Relaxed surfaces of BN5Ga4 (P-4m2)

Miller indices refer to the conventional cell with roughly a = 3.2 Å, c = 11.6 Å. A slab's termination, or an adsorbate's site, needn't be the most stable one. Unless it was free, the lattice is the bulk crystal's, which may come from another functional.

A (100) slab (4 B, 16 Ga and 20 N atoms), relaxed in r2SCAN with the first 20 atoms held:
40
Lattice="3.1978 0 0 0 11.4572 0 0 0 25.1323" pbc="T T F"
B 0 0 10.168
N 0 1.325 10.168
Ga 1.599 2.374 10.168
N 0 5.729 10.168
Ga 1.599 6.846 10.168
N 0 10.132 10.168
N 1.599 3.493 11.767
Ga 0 4.611 11.767
N 1.599 7.965 11.767
Ga 0 9.083 11.767
B 0 0 13.366
N 0 1.325 13.366
Ga 1.599 2.374 13.366
N 0 5.729 13.366
Ga 1.599 6.846 13.366
N 0 10.132 13.366
N 1.599 3.493 14.965
Ga 0 4.611 14.965
N 1.599 7.965 14.965
Ga 0 9.083 14.965
N 0 1.437 6.647
B 0 0.043 6.809
N 0 5.752 6.969
N 0 10.244 7.019
Ga 1.599 2.202 7.173
Ga 1.599 6.67 7.201
N 1.599 3.487 8.546
Ga 0 4.632 8.524
Ga 0 9.147 8.482
N 1.599 8.004 8.57
B 0 0.006 16.631
Ga 1.599 2.376 16.631
N 0 5.766 16.559
Ga 1.599 6.84 16.586
N 0 10.14 16.59
N 0 1.331 16.658
Ga 0 4.431 17.956
Ga 0 8.828 17.974
N 1.599 3.562 18.158
N 1.599 7.951 18.194

A (113) slab (12 B, 48 Ga and 60 N atoms), relaxed in r2SCAN:
120
Lattice="4.5224 0 0 0 26.6296 0 0 0 25.6143" pbc="T T F"
N 4.277 5.294 7.161
N 2.046 10.01 7.163
N 4.129 23.326 7.22
Ga 3.558 3.674 7.658
N 4.466 2.059 7.765
B 2.157 11.141 7.791
N 2.261 15.361 7.797
Ga 1.523 17.079 7.755
B 4.315 24.459 7.817
Ga 1.517 8.498 7.932
Ga 3.603 21.811 7.998
N 4.4 20.165 8.199
Ga 3.542 0.569 8.314
N 2.314 6.853 8.261
Ga 1.324 13.882 8.332
N 2.344 12.329 8.426
N 0.053 25.662 8.407
Ga 1.098 5.44 8.54
Ga 3.34 18.678 8.564
N 2.202 3.878 8.991
N 0.015 17.18 8.991
N 0.047 8.685 9.182
N 2.112 22.017 9.204
Ga 1.11 2.331 9.297
Ga 3.437 15.628 9.306
N 2.223 0.774 9.681
Ga 3.482 7.205 9.725
N 0.004 14.064 9.702
Ga 1.078 20.486 9.665
B 0.016 9.871 9.783
B 2.142 23.194 9.81
Ga 3.405 12.498 10.013
Ga 1.107 25.83 9.997
N 0.035 5.699 10.188
N 2.223 19.014 10.168
N 0.023 11.031 10.428
N 2.244 24.37 10.421
Ga 3.384 4.203 10.556
Ga 1.112 17.498 10.592
N 4.519 2.658 10.904
N 2.279 15.965 10.913
N 2.313 7.534 11.235
N 4.5 20.844 11.229
Ga 3.377 1.129 11.258
Ga 1.142 14.436 11.277
N 2.276 12.881 11.58
N 4.505 26.206 11.568
Ga 1.167 6.078 11.695
Ga 3.368 19.395 11.69
B 2.276 8.717 11.82
B 4.479 22.025 11.817
Ga 3.363 24.665 11.948
Ga 1.139 11.348 11.961
N 2.275 4.541 12.108
N 4.498 17.858 12.117
N 2.29 9.901 12.408
N 4.504 23.214 12.403
Ga 1.12 3.021 12.458
Ga 3.368 16.328 12.48
N 2.254 1.476 12.803
N 4.516 14.785 12.812
Ga 1.107 26.563 13.135
N 0.029 6.36 13.207
Ga 3.381 13.241 13.156
N 2.243 19.677 13.212
N 0.014 11.72 13.506
N 2.237 25.033 13.497
Ga 3.4 4.913 13.653
Ga 1.102 18.225 13.667
B 0.015 7.544 13.795
B 2.218 20.865 13.797
Ga 3.428 10.183 13.919
Ga 1.106 23.496 13.924
N 0.015 3.38 14.035
N 2.244 16.685 14.046
Ga 3.404 1.826 14.337
N 0.052 8.727 14.379
Ga 1.116 15.132 14.356
N 2.239 22.047 14.385
N 0.018 0.296 14.702
N 2.257 13.603 14.71
Ga 3.373 25.393 15.022
Ga 1.123 12.058 15.058
N 2.284 5.231 15.186
N 4.505 18.521 15.193
N 2.297 10.562 15.426
N 4.485 23.877 15.446
Ga 1.143 3.763 15.602
Ga 3.369 17.061 15.617
B 2.277 6.39 15.831
B 4.403 19.697 15.804
N 2.266 2.197 15.912
Ga 1.221 9.056 15.89
N 4.484 15.487 15.934
Ga 3.339 22.405 15.949
Ga 1.176 0.633 16.309
Ga 3.371 13.93 16.317
N 2.308 7.576 16.433
N 4.373 20.874 16.411
N 4.463 12.384 16.623
N 2.276 25.711 16.623
Ga 3.359 10.822 17.075
Ga 1.079 24.213 17.05
N 0.082 3.933 17.188
N 2.314 17.229 17.208
Ga 3.585 2.379 17.283
Ga 1.281 15.692 17.3
N 0.053 9.408 17.354
N 2.139 22.726 17.416
Ga 1.342 21.08 17.616
Ga 3.778 7.763 17.682
N 4.522 0.9 17.818
B 4.418 5.121 17.823
N 2.205 14.202 17.85
B 2.054 18.432 17.797
Ga 3.785 25.812 17.859
Ga 1.296 12.588 17.956
N 1.868 19.565 18.394
N 4.307 6.251 18.452
N 2.016 10.967 18.454

A (201) slab (7 B, 28 Ga and 35 N atoms), relaxed in r2SCAN with the first 26 atoms held:
70
Lattice="3.1978 0 0 0 23.1364 0 0 0 24.8704" pbc="T T F"
N 0 16.579 10.446
Ga 1.599 17.685 10.601
N 1.599 7.225 10.755
Ga 0 8.333 10.91
N 0 20.94 11.055
B 0 22.252 11.238
N 0 0.428 11.421
Ga 1.599 1.468 11.566
N 1.599 14.143 11.721
Ga 0 15.251 11.875
N 0 4.79 12.03
Ga 1.599 5.896 12.184
N 1.599 18.572 12.339
Ga 0 19.68 12.493
N 0 9.151 12.638
B 0 10.463 12.822
N 0 11.776 13.005
Ga 1.599 12.815 13.15
N 1.599 2.354 13.304
Ga 0 3.462 13.459
N 0 16.137 13.613
Ga 1.599 17.243 13.768
N 1.599 6.783 13.922
Ga 0 7.891 14.077
N 0 20.498 14.222
B 0 21.81 14.405
N 1.599 3.344 6.983
Ga 0 4.15 7.291
N 0 17.104 7.293
N 1.599 7.663 7.575
Ga 1.599 17.921 7.634
Ga 0 8.503 7.907
N 0 21.397 7.903
B 0 22.702 8.01
N 0 0.909 8.117
Ga 1.599 1.891 8.263
N 1.599 14.669 8.644
Ga 0 15.642 8.565
N 0 5.264 8.894
Ga 1.599 6.32 8.983
N 1.599 19.051 9.201
Ga 0 20.156 9.264
N 0 9.601 9.471
B 0 10.923 9.623
N 0 12.227 9.811
Ga 1.599 13.304 9.889
N 1.599 2.782 10.137
Ga 0 3.865 10.276
Ga 1.599 1.01 14.658
N 0 23.123 14.685
N 1.599 13.698 14.928
Ga 0 14.87 15.076
N 0 4.344 15.234
Ga 1.599 5.432 15.365
N 1.599 18.159 15.526
Ga 0 19.282 15.749
N 0 8.756 15.867
Ga 1.599 12.28 16.085
B 0 10.026 16.171
N 1.599 1.897 16.501
N 0 11.352 16.473
Ga 0 3.025 16.659
Ga 1.599 16.663 16.697
N 0 15.699 16.809
Ga 0 7.213 17.043
N 1.599 6.34 17.117
N 0 20.111 17.387
Ga 1.599 0.363 17.595
B 0 21.332 17.747
N 0 22.7 18.07

A (101) slab (4 B, 16 Ga and 20 N atoms), relaxed in r2SCAN with the first 15 atoms held:
40
Lattice="3.1978 0 0 0 11.8951 0 0 0 25.6221" pbc="T T F"
N 1.599 2.074 10.989
N 0 8.899 11.234
Ga 0 3.152 11.29
B 0 10.176 11.59
N 0 11.452 11.946
Ga 1.599 0.568 12.228
N 1.599 6.382 12.191
Ga 0 7.459 12.492
N 0 3.798 13.13
Ga 1.599 4.875 13.431
N 1.599 1.215 14.069
N 0 8.04 14.314
Ga 0 2.292 14.37
B 0 9.316 14.67
N 0 10.592 15.026
N 0 5.628 6.994
Ga 1.599 6.394 7.427
N 1.599 3.07 8.086
Ga 0 4.026 8.075
N 0 9.784 8.179
B 0 11.07 8.467
N 0 0.481 8.76
Ga 1.599 1.474 9.063
N 1.599 7.28 9.144
Ga 0 8.365 9.356
N 0 4.676 10.097
Ga 1.599 5.724 10.333
Ga 1.599 11.575 15.223
N 1.599 5.527 15.308
Ga 0 6.622 15.572
N 0 2.946 16.261
Ga 1.599 4.027 16.549
N 1.599 0.345 17.168
Ga 0 1.344 17.241
N 0 7.214 17.447
B 0 8.47 17.863
N 0 9.74 18.277
N 1.599 4.656 18.396
Ga 0 5.572 18.413
Ga 1.599 10.807 18.58
